Relaxed surfaces of WTa7Si16 (P222)

Miller indices refer to the conventional cell with roughly a = 8.2 Å, b = 4.8 Å, c = 8.7 Å. A slab's termination, or an adsorbate's site, needn't be the most stable one. Unless it was free, the lattice is the bulk crystal's, which may come from another functional.

A (311) slab (64 Si, 28 Ta and 4 W atoms), relaxed in RPBE with the first 48 atoms held:
96
Lattice="9.917 0 0 2.9694 15.2368 0 0 0 22.8282" pbc="T T F"
Si 3.698 2.509 6.34
Si 2.415 5.157 6.285
Si 7.469 5.173 6.287
Si 5.191 10.111 6.349
Si 3.961 12.792 6.279
Si 8.921 12.774 6.276
Si 8.663 2.542 6.379
Si 10.146 10.113 6.358
Ta 4.852 0.077 6.584
Ta 9.808 0.097 6.579
Ta 6.334 7.68 6.582
Ta 11.285 7.69 6.592
Si 6.153 2.318 6.732
Si 2.684 9.915 6.742
Si 1.188 2.331 6.759
Si 3.845 7.155 6.775
Si 7.64 9.909 6.77
Si 5.33 14.794 6.808
Si 10.293 14.787 6.804
Si 8.808 7.165 6.868
Ta 4.962 4.746 7.044
Ta 6.453 12.358 7.048
Ta 11.412 12.356 7.047
W 9.903 4.755 7.111
Si 3.639 1.168 8.564
Si 8.594 1.174 8.568
Si 5.142 8.779 8.574
Si 10.06 8.786 8.579
Ta 2.481 3.623 8.677
Ta 7.435 3.64 8.688
Ta 3.971 11.24 8.684
Ta 8.915 11.252 8.693
Si 1.314 6.078 8.783
Si 6.287 6.111 8.805
Si 2.808 13.704 8.803
Si 7.762 13.708 8.806
Si 3.801 5.849 9.154
Si 8.759 5.839 9.168
Si 5.285 13.464 9.159
Si 10.244 13.46 9.165
Ta 1.158 0.687 9.277
Ta 6.116 0.687 9.277
Ta 2.643 8.305 9.277
W 7.601 8.305 9.277
Si 4.958 3.15 9.389
Si 9.917 3.146 9.394
Si 6.443 10.771 9.385
Si 11.402 10.761 9.399
Si 1.327 4.634 11.006
Si 6.278 4.629 11.018
Si 2.833 12.243 11.003
Si 7.754 12.244 11.001
Ta 5.157 7.112 11.111
Ta 10.107 7.098 11.103
Ta 6.652 14.72 11.102
Ta 11.605 14.713 11.095
Si 2.475 1.947 11.189
Si 7.426 1.941 11.197
Si 8.909 9.545 11.174
Si 3.956 9.577 11.199
Si 6.435 9.328 11.515
Si 11.389 9.321 11.544
Si 4.948 1.714 11.556
Si 9.91 1.696 11.554
W 5.295 11.78 11.603
Ta 3.797 4.182 11.665
Ta 8.758 4.18 11.665
Ta 10.248 11.79 11.658
Si 4.181 14.248 11.728
Si 2.677 6.642 11.771
Si 7.646 6.629 11.767
Si 9.132 14.238 11.756
Ta 1.321 3.048 13.309
Ta 6.289 3.035 13.328
Ta 2.791 10.674 13.31
Ta 7.756 10.653 13.286
Si 7.403 0.602 13.531
Si 8.885 8.235 13.522
W 9.867 0.06 13.623
Si 2.403 0.598 13.56
Si 5.097 5.476 13.626
Si 10.054 5.485 13.625
Si 3.923 8.254 13.562
Si 6.539 13.045 13.626
Si 11.549 13.111 13.605
Ta 4.891 0.074 13.736
Ta 6.389 7.724 13.726
Ta 11.358 7.727 13.762
Si 2.594 5.291 13.996
Si 7.551 5.293 13.992
Si 5.287 10.326 14.01
Si 4.079 12.933 13.98
Si 9.031 12.907 13.967
Si 3.803 2.615 14.074
Si 8.799 2.568 14.06
Si 10.237 10.25 14.071

A (311) slab with H added as an adsorbate (1 H, 64 Si, 28 Ta and 4 W atoms), relaxed in RPBE with the first 48 atoms held:
97
Lattice="9.917 0 0 2.9694 15.2368 0 0 0 22.8282" pbc="T T F"
Si 3.698 2.509 6.34
Si 2.415 5.157 6.285
Si 7.469 5.173 6.287
Si 5.191 10.111 6.349
Si 3.961 12.792 6.279
Si 8.921 12.774 6.276
Si 8.663 2.542 6.379
Si 10.146 10.113 6.358
Ta 4.852 0.077 6.584
Ta 9.808 0.097 6.579
Ta 6.334 7.68 6.582
Ta 11.285 7.69 6.592
Si 6.153 2.318 6.732
Si 2.684 9.915 6.742
Si 1.188 2.331 6.759
Si 3.845 7.155 6.775
Si 7.64 9.909 6.77
Si 5.33 14.794 6.808
Si 10.293 14.787 6.804
Si 8.808 7.165 6.868
Ta 4.962 4.746 7.044
Ta 6.453 12.358 7.048
Ta 11.412 12.356 7.047
W 9.903 4.755 7.111
Si 3.639 1.168 8.564
Si 8.594 1.174 8.568
Si 5.142 8.779 8.574
Si 10.06 8.786 8.579
Ta 2.481 3.623 8.677
Ta 7.435 3.64 8.688
Ta 3.971 11.24 8.684
Ta 8.915 11.252 8.693
Si 1.314 6.078 8.783
Si 6.287 6.111 8.805
Si 2.808 13.704 8.803
Si 7.762 13.708 8.806
Si 3.801 5.849 9.154
Si 8.759 5.839 9.168
Si 5.285 13.464 9.159
Si 10.244 13.46 9.165
Ta 1.158 0.687 9.277
Ta 6.116 0.687 9.277
Ta 2.643 8.305 9.277
W 7.601 8.305 9.277
Si 4.958 3.15 9.389
Si 9.917 3.146 9.394
Si 6.443 10.771 9.385
Si 11.402 10.761 9.399
Si 1.325 4.633 11.004
Si 6.274 4.629 11.015
Si 7.754 12.247 10.999
Si 2.835 12.253 11.009
Ta 5.154 7.113 11.111
Ta 10.108 7.097 11.106
Ta 6.65 14.715 11.105
Ta 11.593 14.707 11.071
Si 2.468 1.94 11.198
Si 7.421 1.936 11.204
Si 8.906 9.541 11.173
Si 3.952 9.581 11.198
Si 9.892 1.701 11.544
Si 6.431 9.328 11.516
Si 11.386 9.323 11.545
Si 4.94 1.709 11.554
W 5.296 11.78 11.59
Ta 3.795 4.179 11.665
Ta 8.754 4.182 11.651
Ta 10.244 11.789 11.658
Si 4.174 14.268 11.747
Si 2.677 6.641 11.771
Si 7.642 6.634 11.758
Si 9.135 14.241 11.759
Ta 1.311 3.034 13.314
Ta 6.286 3.029 13.326
Ta 2.79 10.676 13.313
Ta 7.756 10.652 13.284
Si 8.885 8.236 13.533
Si 2.397 0.593 13.649
Si 7.418 0.587 13.556
Si 5.097 5.472 13.624
Si 10.055 5.475 13.616
Si 3.922 8.257 13.561
Si 6.524 13.044 13.625
Si 11.542 13.128 13.591
Ta 4.894 0.077 13.738
W 9.875 0.062 13.712
Ta 6.39 7.722 13.725
Ta 11.358 7.722 13.762
Si 2.592 5.28 13.994
Si 7.556 5.283 13.98
Si 5.288 10.341 14.004
Si 4.096 12.916 13.976
Si 9.025 12.904 13.961
Si 3.804 2.623 14.07
Si 8.779 2.583 14.058
Si 10.239 10.25 14.074
H 12.759 14.846 15.406

A (311) slab with H added as an adsorbate (1 H, 64 Si, 28 Ta and 4 W atoms), relaxed in RPBE with the first 48 atoms held:
97
Lattice="9.917 0 0 2.9694 15.2368 0 0 0 22.8282" pbc="T T F"
Si 3.793 2.607 6.274
Si 8.786 2.561 6.289
Si 10.231 10.236 6.275
Si 5.276 10.301 6.309
Si 4.058 12.929 6.338
Si 2.58 5.282 6.352
Si 7.536 5.282 6.353
Si 9.019 12.901 6.363
Ta 4.882 0.078 6.591
Ta 6.381 7.714 6.603
Ta 11.349 7.72 6.59
W 9.853 0.067 6.706
Si 5.085 5.473 6.743
Si 10.042 5.484 6.745
Si 6.531 13.055 6.717
Si 2.394 0.593 6.799
Si 7.393 0.596 6.824
Si 3.915 8.242 6.8
Si 8.877 8.226 6.835
Si 11.535 13.115 6.755
Ta 1.311 3.044 7.044
Ta 6.279 3.029 7.033
Ta 2.788 10.668 7.04
Ta 7.751 10.649 7.053
Si 2.643 6.616 8.575
Si 7.601 6.612 8.569
Si 4.127 14.237 8.579
Si 9.086 14.227 8.564
Ta 3.801 4.153 8.687
Ta 8.759 4.153 8.687
W 5.285 11.771 8.687
Ta 10.244 11.771 8.687
Si 4.958 1.689 8.799
Si 9.917 1.693 8.805
Si 6.443 9.305 8.796
Si 11.402 9.315 8.81
Si 2.477 1.937 9.158
Si 7.44 1.933 9.161
Si 8.915 9.544 9.18
Si 3.972 9.576 9.158
Ta 5.12 7.106 9.276
Ta 10.083 7.089 9.287
Ta 6.599 14.718 9.271
Ta 11.573 14.706 9.279
Si 1.323 4.634 9.399
Si 6.278 4.64 9.396
Si 2.827 12.245 9.39
Si 7.744 12.252 9.385
Si 4.962 3.154 11.001
Si 9.915 3.167 11.022
Si 6.433 10.765 10.993
Si 11.395 10.762 11.011
Ta 1.119 0.68 11.107
Ta 6.079 0.677 11.105
Ta 2.606 8.303 11.119
W 7.558 8.312 11.054
Si 8.762 5.843 11.163
Si 3.819 5.851 11.196
Si 5.29 13.464 11.2
Si 10.256 13.454 11.195
Si 1.334 6.069 11.533
Si 6.318 6.104 11.549
Si 7.779 13.692 11.541
Ta 2.491 3.605 11.637
Si 2.814 13.689 11.555
Ta 7.436 3.617 11.653
Ta 3.965 11.219 11.671
Ta 8.912 11.22 11.653
Si 3.597 1.152 11.757
Si 8.549 1.157 11.777
Si 5.115 8.776 11.799
Si 9.993 8.756 11.779
W 9.893 4.755 13.224
Ta 4.952 4.742 13.296
Ta 11.396 12.345 13.313
Ta 6.44 12.353 13.297
Si 3.813 7.139 13.53
Si 8.773 7.144 13.467
Si 5.321 14.783 13.541
Si 1.178 2.343 13.589
Si 6.139 2.319 13.623
Si 2.656 9.907 13.611
Si 7.611 9.896 13.554
Si 10.285 14.777 13.565
Ta 4.84 0.077 13.75
Ta 9.799 0.101 13.766
Ta 11.255 7.68 13.754
Ta 6.317 7.67 13.911
Si 3.679 2.507 13.986
Si 8.647 2.543 13.972
Si 2.396 5.128 14.046
Si 7.454 5.141 14.045
Si 5.167 10.128 14.013
Si 10.109 10.102 13.983
Si 3.947 12.781 14.074
Si 8.902 12.763 14.07
H 6.961 8.051 15.552

A (311) slab with H added as an adsorbate (1 H, 64 Si, 28 Ta and 4 W atoms), relaxed in RPBE with the first 48 atoms held:
97
Lattice="9.917 0 0 2.9694 15.2368 0 0 0 22.8282" pbc="T T F"
Si 3.698 2.509 6.34
Si 2.415 5.157 6.285
Si 7.469 5.173 6.287
Si 5.191 10.111 6.349
Si 3.961 12.792 6.279
Si 8.921 12.774 6.276
Si 8.663 2.542 6.379
Si 10.146 10.113 6.358
Ta 4.852 0.077 6.584
Ta 9.808 0.097 6.579
Ta 6.334 7.68 6.582
Ta 11.285 7.69 6.592
Si 6.153 2.318 6.732
Si 2.684 9.915 6.742
Si 1.188 2.331 6.759
Si 3.845 7.155 6.775
Si 7.64 9.909 6.77
Si 5.33 14.794 6.808
Si 10.293 14.787 6.804
Si 8.808 7.165 6.868
Ta 4.962 4.746 7.044
Ta 6.453 12.358 7.048
Ta 11.412 12.356 7.047
W 9.903 4.755 7.111
Si 3.639 1.168 8.564
Si 8.594 1.174 8.568
Si 5.142 8.779 8.574
Si 10.06 8.786 8.579
Ta 2.481 3.623 8.677
Ta 7.435 3.64 8.688
Ta 3.971 11.24 8.684
Ta 8.915 11.252 8.693
Si 1.314 6.078 8.783
Si 6.287 6.111 8.805
Si 2.808 13.704 8.803
Si 7.762 13.708 8.806
Si 3.801 5.849 9.154
Si 8.759 5.839 9.168
Si 5.285 13.464 9.159
Si 10.244 13.46 9.165
Ta 1.158 0.687 9.277
Ta 6.116 0.687 9.277
Ta 2.643 8.305 9.277
W 7.601 8.305 9.277
Si 4.958 3.15 9.389
Si 9.917 3.146 9.394
Si 6.443 10.771 9.385
Si 11.402 10.761 9.399
Si 1.326 4.634 11.008
Si 6.275 4.63 11.012
Si 2.837 12.24 10.999
Si 7.757 12.244 10.994
Ta 5.145 7.108 11.118
Ta 10.099 7.091 11.077
Ta 6.659 14.72 11.109
Ta 11.609 14.711 11.097
Si 2.478 1.943 11.19
Si 7.427 1.936 11.197
Si 8.911 9.545 11.167
Si 3.951 9.579 11.188
Si 6.433 9.323 11.515
Si 4.951 1.718 11.56
Si 9.912 1.695 11.552
Si 11.379 9.315 11.554
W 5.303 11.776 11.607
Ta 10.248 11.79 11.649
Ta 3.796 4.181 11.668
Ta 8.755 4.178 11.657
Si 4.183 14.245 11.724
Si 2.656 6.635 11.806
Si 7.646 6.629 11.769
Si 9.135 14.233 11.757
Ta 1.325 3.042 13.307
Ta 6.302 3.039 13.333
Ta 7.763 10.644 13.279
Ta 2.8 10.671 13.303
Si 8.917 8.238 13.449
Si 7.409 0.601 13.534
Si 3.946 8.264 13.49
W 9.874 0.056 13.623
Si 2.41 0.597 13.557
Si 5.115 5.475 13.608
Si 10.07 5.473 13.602
Si 6.548 13.04 13.621
Si 11.556 13.107 13.597
Ta 4.898 0.067 13.738
Ta 6.406 7.727 13.738
Ta 11.373 7.734 13.942
Si 2.609 5.258 14.014
Si 7.579 5.295 13.981
Si 5.295 10.34 14.021
Si 4.085 12.931 13.979
Si 9.043 12.894 13.974
Si 3.816 2.611 14.078
Si 8.807 2.565 14.064
Si 10.244 10.285 14.057
H 10.707 7.389 15.587

A (311) slab with S added as an adsorbate (1 S, 64 Si, 28 Ta and 4 W atoms), relaxed in RPBE with the first 48 atoms held:
97
Lattice="9.917 0 0 2.9694 15.2368 0 0 0 22.8282" pbc="T T F"
Si 3.793 2.607 6.274
Si 8.786 2.561 6.289
Si 10.231 10.236 6.275
Si 5.276 10.301 6.309
Si 4.058 12.929 6.338
Si 2.58 5.282 6.352
Si 7.536 5.282 6.353
Si 9.019 12.901 6.363
Ta 4.882 0.078 6.591
Ta 6.381 7.714 6.603
Ta 11.349 7.72 6.59
W 9.853 0.067 6.706
Si 5.085 5.473 6.743
Si 10.042 5.484 6.745
Si 6.531 13.055 6.717
Si 2.394 0.593 6.799
Si 7.393 0.596 6.824
Si 3.915 8.242 6.8
Si 8.877 8.226 6.835
Si 11.535 13.115 6.755
Ta 1.311 3.044 7.044
Ta 6.279 3.029 7.033
Ta 2.788 10.668 7.04
Ta 7.751 10.649 7.053
Si 2.643 6.616 8.575
Si 7.601 6.612 8.569
Si 4.127 14.237 8.579
Si 9.086 14.227 8.564
Ta 3.801 4.153 8.687
Ta 8.759 4.153 8.687
W 5.285 11.771 8.687
Ta 10.244 11.771 8.687
Si 4.958 1.689 8.799
Si 9.917 1.693 8.805
Si 6.443 9.305 8.796
Si 11.402 9.315 8.81
Si 2.477 1.937 9.158
Si 7.44 1.933 9.161
Si 8.915 9.544 9.18
Si 3.972 9.576 9.158
Ta 5.12 7.106 9.276
Ta 10.083 7.089 9.287
Ta 6.599 14.718 9.271
Ta 11.573 14.706 9.279
Si 1.323 4.634 9.399
Si 6.278 4.64 9.396
Si 2.827 12.245 9.39
Si 7.744 12.252 9.385
Si 4.948 3.149 10.996
Si 9.902 3.174 11.028
Si 6.434 10.765 10.992
Si 11.397 10.77 11.009
Ta 1.114 0.679 11.102
Ta 6.074 0.677 11.111
Ta 2.616 8.302 11.093
W 7.565 8.302 11.069
Si 3.805 5.836 11.18
Si 8.757 5.829 11.155
Si 10.253 13.449 11.195
Si 5.286 13.463 11.199
Si 1.331 6.078 11.52
Si 7.775 13.687 11.542
Ta 2.486 3.604 11.632
Si 6.288 6.122 11.57
Si 2.809 13.691 11.556
Ta 7.405 3.623 11.705
Ta 3.966 11.219 11.678
Ta 8.909 11.219 11.664
Si 3.589 1.153 11.762
Si 8.547 1.169 11.788
Si 5.108 8.777 11.782
Si 10.022 8.77 11.774
W 9.938 4.763 13.222
Ta 4.929 4.754 13.32
Ta 11.395 12.345 13.317
Ta 6.436 12.351 13.303
Si 3.789 7.201 13.394
Si 8.778 7.192 13.39
Si 5.312 14.783 13.525
Si 1.191 2.342 13.589
Si 6.127 2.266 13.607
Si 2.652 9.913 13.615
Si 7.601 9.904 13.563
Si 10.28 14.772 13.556
Ta 4.832 0.066 13.749
Ta 9.796 0.102 13.768
Ta 11.242 7.684 13.779
Ta 6.294 7.655 13.857
Si 3.673 2.503 13.997
Si 8.677 2.524 14.003
Si 7.591 5.168 13.987
Si 5.168 10.111 14.018
Si 10.112 10.101 13.999
Si 2.406 5.147 14.052
Si 3.94 12.793 14.08
Si 8.901 12.768 14.084
S 6.095 5.665 15.486

A (311) slab with S added as an adsorbate (1 S, 64 Si, 28 Ta and 4 W atoms), relaxed in RPBE with the first 48 atoms held:
97
Lattice="9.917 0 0 2.9694 15.2368 0 0 0 22.8282" pbc="T T F"
Si 3.793 2.607 6.274
Si 8.786 2.561 6.289
Si 10.231 10.236 6.275
Si 5.276 10.301 6.309
Si 4.058 12.929 6.338
Si 2.58 5.282 6.352
Si 7.536 5.282 6.353
Si 9.019 12.901 6.363
Ta 4.882 0.078 6.591
Ta 6.381 7.714 6.603
Ta 11.349 7.72 6.59
W 9.853 0.067 6.706
Si 5.085 5.473 6.743
Si 10.042 5.484 6.745
Si 6.531 13.055 6.717
Si 2.394 0.593 6.799
Si 7.393 0.596 6.824
Si 3.915 8.242 6.8
Si 8.877 8.226 6.835
Si 11.535 13.115 6.755
Ta 1.311 3.044 7.044
Ta 6.279 3.029 7.033
Ta 2.788 10.668 7.04
Ta 7.751 10.649 7.053
Si 2.643 6.616 8.575
Si 7.601 6.612 8.569
Si 4.127 14.237 8.579
Si 9.086 14.227 8.564
Ta 3.801 4.153 8.687
Ta 8.759 4.153 8.687
W 5.285 11.771 8.687
Ta 10.244 11.771 8.687
Si 4.958 1.689 8.799
Si 9.917 1.693 8.805
Si 6.443 9.305 8.796
Si 11.402 9.315 8.81
Si 2.477 1.937 9.158
Si 7.44 1.933 9.161
Si 8.915 9.544 9.18
Si 3.972 9.576 9.158
Ta 5.12 7.106 9.276
Ta 10.083 7.089 9.287
Ta 6.599 14.718 9.271
Ta 11.573 14.706 9.279
Si 1.323 4.634 9.399
Si 6.278 4.64 9.396
Si 2.827 12.245 9.39
Si 7.744 12.252 9.385
Si 4.956 3.158 10.992
Si 9.911 3.178 11.017
Si 6.431 10.765 10.993
Si 11.395 10.768 11.011
Ta 1.113 0.682 11.103
Ta 6.081 0.686 11.12
Ta 2.603 8.295 11.121
W 7.567 8.315 11.07
Si 8.751 5.846 11.155
Si 3.813 5.853 11.196
Si 5.285 13.454 11.196
Si 10.258 13.454 11.196
Si 1.317 6.067 11.519
Si 6.308 6.122 11.531
Si 7.779 13.685 11.54
Si 2.814 13.693 11.556
Si 3.598 1.109 11.687
Ta 2.494 3.606 11.688
Ta 7.424 3.625 11.658
Ta 3.959 11.217 11.678
Ta 8.91 11.219 11.655
Si 8.551 1.164 11.783
Si 5.106 8.764 11.773
Si 10 8.763 11.786
W 9.858 4.769 13.211
Ta 4.964 4.741 13.31
Ta 6.438 12.354 13.305
Ta 11.398 12.35 13.316
Si 1.134 2.321 13.546
Si 3.828 7.164 13.515
Si 8.784 7.166 13.468
Si 6.138 2.296 13.591
Si 2.661 9.908 13.627
Si 7.62 9.925 13.603
Si 5.311 14.786 13.558
Si 10.273 14.775 13.557
Ta 4.824 0.06 13.744
Ta 9.785 0.098 13.772
Ta 6.322 7.686 13.763
Ta 11.262 7.669 13.766
Si 3.648 2.431 13.99
Si 8.638 2.545 13.992
Si 7.466 5.174 14.048
Si 5.173 10.103 13.996
Si 10.117 10.1 14
Si 2.324 5.177 14.059
Si 8.896 12.749 14.073
Si 3.944 12.782 14.083
S 3.681 4.135 15.514

A (311) slab with S added as an adsorbate (1 S, 64 Si, 28 Ta and 4 W atoms), relaxed in RPBE with the first 48 atoms held:
97
Lattice="9.917 0 0 2.9694 15.2368 0 0 0 22.8282" pbc="T T F"
Si 3.793 2.607 6.274
Si 8.786 2.561 6.289
Si 10.231 10.236 6.275
Si 5.276 10.301 6.309
Si 4.058 12.929 6.338
Si 2.58 5.282 6.352
Si 7.536 5.282 6.353
Si 9.019 12.901 6.363
Ta 4.882 0.078 6.591
Ta 6.381 7.714 6.603
Ta 11.349 7.72 6.59
W 9.853 0.067 6.706
Si 5.085 5.473 6.743
Si 10.042 5.484 6.745
Si 6.531 13.055 6.717
Si 2.394 0.593 6.799
Si 7.393 0.596 6.824
Si 3.915 8.242 6.8
Si 8.877 8.226 6.835
Si 11.535 13.115 6.755
Ta 1.311 3.044 7.044
Ta 6.279 3.029 7.033
Ta 2.788 10.668 7.04
Ta 7.751 10.649 7.053
Si 2.643 6.616 8.575
Si 7.601 6.612 8.569
Si 4.127 14.237 8.579
Si 9.086 14.227 8.564
Ta 3.801 4.153 8.687
Ta 8.759 4.153 8.687
W 5.285 11.771 8.687
Ta 10.244 11.771 8.687
Si 4.958 1.689 8.799
Si 9.917 1.693 8.805
Si 6.443 9.305 8.796
Si 11.402 9.315 8.81
Si 2.477 1.937 9.158
Si 7.44 1.933 9.161
Si 8.915 9.544 9.18
Si 3.972 9.576 9.158
Ta 5.12 7.106 9.276
Ta 10.083 7.089 9.287
Ta 6.599 14.718 9.271
Ta 11.573 14.706 9.279
Si 1.323 4.634 9.399
Si 6.278 4.64 9.396
Si 2.827 12.245 9.39
Si 7.744 12.252 9.385
Si 4.96 3.16 10.996
Si 9.921 3.168 11.021
Si 6.433 10.761 10.992
Si 11.39 10.755 11.008
Ta 1.12 0.682 11.115
Ta 6.079 0.68 11.104
Ta 2.628 8.311 11.109
W 7.563 8.325 11.057
Si 8.755 5.846 11.167
Si 3.819 5.859 11.194
Si 5.292 13.467 11.202
Si 10.257 13.452 11.194
Si 1.335 6.084 11.538
Si 7.783 13.694 11.542
Ta 7.439 3.611 11.626
Si 6.315 6.103 11.564
Ta 3.965 11.22 11.642
Si 2.816 13.688 11.551
Ta 2.49 3.617 11.653
Ta 8.911 11.216 11.665
Si 3.6 1.162 11.762
Si 8.551 1.163 11.771
Si 10.006 8.744 11.788
Si 5.125 8.756 11.833
W 9.891 4.766 13.221
Ta 4.956 4.734 13.299
Ta 11.398 12.343 13.31
Ta 6.445 12.353 13.295
Si 8.751 7.129 13.453
Si 3.819 7.152 13.453
Si 7.592 9.889 13.543
Si 5.324 14.783 13.547
Si 6.154 2.34 13.644
Si 1.177 2.35 13.603
Si 2.674 9.92 13.61
Si 10.289 14.781 13.564
Ta 4.844 0.088 13.753
Ta 9.8 0.106 13.762
Ta 11.252 7.668 13.783
Si 3.684 2.507 13.988
Si 8.638 2.544 13.966
Si 10.117 10.096 13.981
Si 5.125 10.191 13.979
Si 7.445 5.028 14.062
Si 2.407 5.144 14.064
Si 3.94 12.772 14.06
Si 8.905 12.774 14.073
Ta 6.308 7.682 14.153
S 6.283 7.774 16.358
